Relaxed surfaces of Bi2Ge2Te5 (P-3m1)

Miller indices refer to the conventional cell with roughly a = 4.4 Å, c = 17.4 Å. A slab's termination, or an adsorbate's site, needn't be the most stable one. Unless it was free, the lattice is the bulk crystal's, which may come from another functional.

A (0001) slab (Bi2Ge2Te5), relaxed in r2SCAN+rVV10 with the first 3 atoms held:
9
Lattice="4.303 0 0 -2.1515 3.7265 0 0 0 28.8672" pbc="T T F"
Ge 2.152 1.242 12.749
Te 0 0 14.434
Ge 0 2.484 16.118
Te 2.152 1.242 7.239
Bi 0 0 8.984
Te 0 2.484 11.105
Te 2.152 1.242 17.763
Bi 0 0 19.883
Te 0 2.484 21.628
